Relaxed structures: Cmc21 BaZnF4(010) on P63/mmc InGaO3(11-20)

3 cells of BaZnF4(010) on 1 of InGaO3(11-20), with [001] along [1-100]; the film is strained by −0.2% and −4.8% in the plane and +2.9% along its normal. The learned potential PET-MAD placed the film on the substrate, for up to three pairs of terminations. DFT then relaxed up to 6 Å on each side of the interface, with the rest of the substrate held and the rest of the film rigid, and the same atoms of each slab alone.

The interface (18 Ba, 72 F, 22 Ga, 22 In, 66 O and 18 Zn atoms), relaxed in r2SCAN+rVV10:
218
Lattice="5.753 0 0 0 12.0271 0 0 0 53.76" pbc="T T F"
O 3.847 4.84 7.244
O 1.907 10.853 7.248
O 4.141 1.071 7.293
O 1.613 7.084 7.293
O 5.511 9.346 7.35
O 0.245 3.335 7.351
In 0.028 5.654 7.449
In 5.726 11.667 7.449
Ga 4.187 2.96 7.526
Ga 1.568 8.974 7.525
In 2.872 0.064 8.869
O 0.965 1.006 8.889
In 2.881 6.08 8.867
O 4.788 7.021 8.888
O 2.98 2.9 8.994
Ga 1.085 2.981 8.98
O 2.774 8.911 8.993
Ga 4.669 8.995 8.979
O 1.109 4.961 9.154
O 4.646 10.973 9.153
O 0.05 2.939 10.614
O 3.876 4.973 10.609
O 5.703 8.95 10.614
O 1.877 10.986 10.61
In 5.741 0.053 10.66
O 3.823 1.057 10.664
Ga 3.882 3.018 10.675
In 0.012 6.068 10.659
O 1.93 7.071 10.664
Ga 1.872 9.032 10.675
In 2.877 0 12.297
O 0.959 1.052 12.297
Ga 0.959 3.007 12.297
O 2.877 3.007 12.297
O 0.959 4.962 12.297
In 2.877 6.014 12.297
O 4.794 7.065 12.297
O 2.877 9.02 12.297
Ga 4.794 9.02 12.297
O 4.794 10.976 12.297
In 0 0 13.957
O 3.835 1.052 13.957
O 0 3.007 13.957
Ga 3.835 3.007 13.957
O 3.835 4.962 13.957
In 0 6.014 13.957
O 1.918 7.065 13.957
O 0 9.02 13.957
Ga 1.918 9.02 13.957
O 1.918 10.976 13.957
In 2.877 0 15.618
O 0.959 1.052 15.618
Ga 0.959 3.007 15.618
O 2.877 3.007 15.618
O 0.959 4.962 15.618
In 2.877 6.014 15.618
O 4.794 7.065 15.618
O 2.877 9.02 15.618
Ga 4.794 9.02 15.618
O 4.794 10.976 15.618
In 0 0 17.279
O 3.835 1.052 17.279
O 0 3.007 17.279
Ga 3.835 3.007 17.279
O 3.835 4.962 17.279
In 0 6.014 17.279
O 1.918 7.065 17.279
O 0 9.02 17.279
Ga 1.918 9.02 17.279
O 1.918 10.976 17.279
In 2.877 0 18.94
O 0.959 1.052 18.94
Ga 0.959 3.007 18.94
O 2.877 3.007 18.94
O 0.959 4.962 18.94
In 2.877 6.014 18.94
O 4.794 7.065 18.94
O 2.877 9.02 18.94
Ga 4.794 9.02 18.94
O 4.794 10.976 18.94
Ga 1.865 9.01 20.531
O 3.867 1.05 20.632
Ga 3.872 2.998 20.593
O 0.049 3.082 20.618
O 3.815 4.96 20.589
In 5.739 5.954 20.596
O 1.869 7.05 20.618
O 5.695 9.08 20.626
O 1.918 10.963 20.552
In 0.009 11.985 20.584
O 1.091 1.023 22.099
O 4.665 7.061 22.144
O 2.774 9.116 22.182
Ga 4.641 9.051 22.218
Ga 1.077 3.005 22.251
O 2.971 3.115 22.274
O 0.932 5.001 22.398
In 2.856 5.936 22.363
O 4.782 11.042 22.363
In 2.88 11.99 22.362
Ga 1.493 9.093 23.591
In 0 0.341 23.841
O 0.176 2.63 23.802
In 5.704 6.329 23.848
Ga 4.135 3.055 23.853
O 1.875 7.259 23.908
O 5.434 8.819 23.89
O 1.693 10.918 23.894
O 4.011 4.954 24.032
O 3.738 1.182 24.095
F 5.216 11.471 25.786
F 5.169 6.834 25.879
F 4.687 3.147 26.008
Ba 3.839 9.177 26.064
F 1.915 3.174 26.27
F 2.145 7.409 26.705
F 2.15 10.926 26.693
Ba 3.332 1.116 26.905
Ba 3.343 5.181 26.938
Zn 0.387 3.153 27.462
F 0.481 1.148 27.624
Zn 0.473 7.196 27.643
F 0.18 9.169 27.557
Zn 0.468 11.144 27.605
F 0.484 5.157 27.691
F 4.381 7.166 28.448
F 4.38 11.175 28.421
F 4.406 3.148 28.528
F 1.499 3.138 29.205
F 1.407 7.187 29.377
F 1.403 11.167 29.356
F 3.274 1.131 29.978
F 3.26 5.173 29.96
F 3.298 9.174 30.126
Zn 3.323 11.144 30.139
Zn 3.304 3.151 30.184
Zn 3.323 7.198 30.151
Ba 0.637 5.164 31.049
Ba 0.638 1.145 31.054
Ba 0.644 9.174 31.101
F 4.825 3.162 31.41
F 4.825 7.171 31.41
F 4.825 11.18 31.41
F 2.15 3.148 31.817
F 2.15 7.158 31.817
F 2.15 11.167 31.817
F 5.028 1.139 33.307
F 5.028 5.148 33.307
F 5.028 9.157 33.307
F 1.95 1.157 33.717
F 1.95 5.166 33.717
F 1.95 9.175 33.717
Ba 3.515 3.152 34.077
Ba 3.515 7.161 34.077
Ba 3.515 11.17 34.077
Zn 0.437 1.14 34.961
Zn 0.437 5.149 34.961
Zn 0.437 9.158 34.961
F 0.396 3.146 35.118
F 0.396 7.155 35.118
F 0.396 11.164 35.118
F 4.312 1.142 35.814
F 4.312 5.151 35.814
F 4.312 9.16 35.814
F 1.435 1.138 36.682
F 1.435 5.147 36.682
F 1.435 9.156 36.682
F 3.275 3.149 37.379
F 3.275 7.158 37.379
F 3.275 11.167 37.379
Zn 3.313 1.143 37.536
Zn 3.313 5.152 37.536
Zn 3.313 9.161 37.536
Ba 0.638 3.155 38.418
Ba 0.638 7.164 38.418
Ba 0.638 11.173 38.418
F 4.825 1.157 38.782
F 4.825 5.166 38.782
F 4.825 9.175 38.782
F 2.15 1.144 39.189
F 2.15 5.153 39.189
F 2.15 9.162 39.189
F 5.028 3.143 40.679
F 5.028 7.152 40.679
F 5.028 11.161 40.679
F 1.95 3.162 41.089
F 1.95 7.171 41.089
F 1.95 11.18 41.089
Ba 3.515 1.148 41.449
Ba 3.515 5.157 41.449
Ba 3.515 9.166 41.449
Zn 0.432 3.153 42.311
Zn 0.432 7.162 42.311
Zn 0.432 11.171 42.311
F 0.396 1.149 42.517
F 0.396 5.158 42.517
F 0.396 9.167 42.517
F 4.367 3.153 43.239
F 4.367 7.162 43.239
F 4.367 11.171 43.239
F 1.574 3.149 43.932
F 1.574 7.158 43.932
F 1.574 11.167 43.932
F 3.354 1.149 44.769
F 3.354 5.158 44.769
F 3.354 9.167 44.769
Zn 3.38 3.153 45.025
Zn 3.38 7.162 45.025
Zn 3.38 11.171 45.025
Ba 0.675 1.148 45.561
Ba 0.675 5.157 45.561
Ba 0.675 9.166 45.561
F 4.967 3.152 46.136
F 4.967 7.161 46.136
F 4.967 11.17 46.136
F 2.081 3.153 46.499
F 2.081 7.162 46.499
F 2.081 11.171 46.499

The strained slab of Cmc21 BaZnF4(010) alone (18 Ba, 72 F and 18 Zn atoms), relaxed in r2SCAN+rVV10:
108
Lattice="5.753 0 0 0 12.0271 0 0 0 33.6" pbc="T T F"
F 4.931 3.165 6.554
F 4.933 7.172 6.551
F 4.931 11.186 6.552
F 2.077 3.164 6.902
F 2.078 7.173 6.901
F 2.078 11.183 6.901
Ba 3.53 1.161 7.501
Ba 3.53 5.169 7.5
Ba 3.532 9.178 7.493
Zn 0.49 3.165 8.011
Zn 0.491 7.174 8.011
Zn 0.491 11.183 8.011
F 0.471 1.161 8.281
F 0.472 5.17 8.278
F 0.472 9.178 8.274
F 4.456 3.162 9.127
F 4.456 7.173 9.125
F 4.454 11.178 9.125
F 1.504 3.165 9.787
F 1.502 7.174 9.788
F 1.502 11.181 9.789
F 3.275 1.16 10.526
F 3.275 5.17 10.528
F 3.273 9.177 10.527
Zn 3.307 3.164 10.746
Zn 3.307 7.173 10.745
Zn 3.307 11.181 10.745
Ba 0.622 1.159 11.55
Ba 0.623 5.169 11.552
Ba 0.623 9.178 11.552
F 4.827 3.169 11.96
F 4.827 7.178 11.96
F 4.827 11.187 11.96
F 2.151 3.156 12.367
F 2.151 7.165 12.367
F 2.151 11.174 12.367
F 5.03 1.146 13.858
F 5.03 5.155 13.858
F 5.03 9.164 13.858
F 1.952 1.165 14.268
F 1.952 5.173 14.268
F 1.952 9.183 14.268
Ba 3.517 3.16 14.627
Ba 3.517 7.169 14.627
Ba 3.517 11.178 14.627
Zn 0.438 1.147 15.511
Zn 0.438 5.156 15.511
Zn 0.438 9.165 15.511
F 0.398 3.153 15.669
F 0.398 7.162 15.669
F 0.398 11.171 15.669
F 4.314 1.15 16.364
F 4.314 5.159 16.364
F 4.314 9.168 16.364
F 1.437 1.146 17.232
F 1.437 5.155 17.232
F 1.437 9.164 17.232
F 3.276 3.156 17.929
F 3.276 7.165 17.929
F 3.276 11.174 17.929
Zn 3.315 1.15 18.087
Zn 3.315 5.16 18.087
Zn 3.315 9.168 18.087
Ba 0.639 3.162 18.969
Ba 0.639 7.171 18.969
Ba 0.639 11.18 18.969
F 4.827 1.165 19.333
F 4.827 5.174 19.333
F 4.827 9.183 19.333
F 2.151 1.151 19.739
F 2.151 5.16 19.739
F 2.151 9.17 19.739
F 5.03 3.151 21.23
F 5.03 7.16 21.23
F 5.03 11.169 21.23
F 1.952 3.169 21.64
F 1.952 7.178 21.64
F 1.952 11.187 21.64
Ba 3.517 1.155 22
Ba 3.517 5.164 22
Ba 3.517 9.173 22
Zn 0.434 3.16 22.862
Zn 0.434 7.169 22.862
Zn 0.434 11.178 22.862
F 0.398 1.156 23.068
F 0.398 5.165 23.068
F 0.398 9.174 23.068
F 4.369 3.161 23.789
F 4.369 7.17 23.789
F 4.369 11.179 23.789
F 1.575 3.157 24.483
F 1.575 7.166 24.483
F 1.575 11.175 24.483
F 3.356 1.157 25.319
F 3.356 5.166 25.319
F 3.356 9.175 25.319
Zn 3.382 3.161 25.576
Zn 3.382 7.17 25.576
Zn 3.382 11.179 25.576
Ba 0.676 1.155 26.112
Ba 0.676 5.164 26.112
Ba 0.676 9.173 26.112
F 4.969 3.159 26.686
F 4.969 7.168 26.686
F 4.969 11.177 26.686
F 2.083 3.161 27.049
F 2.083 7.17 27.049
F 2.083 11.179 27.049
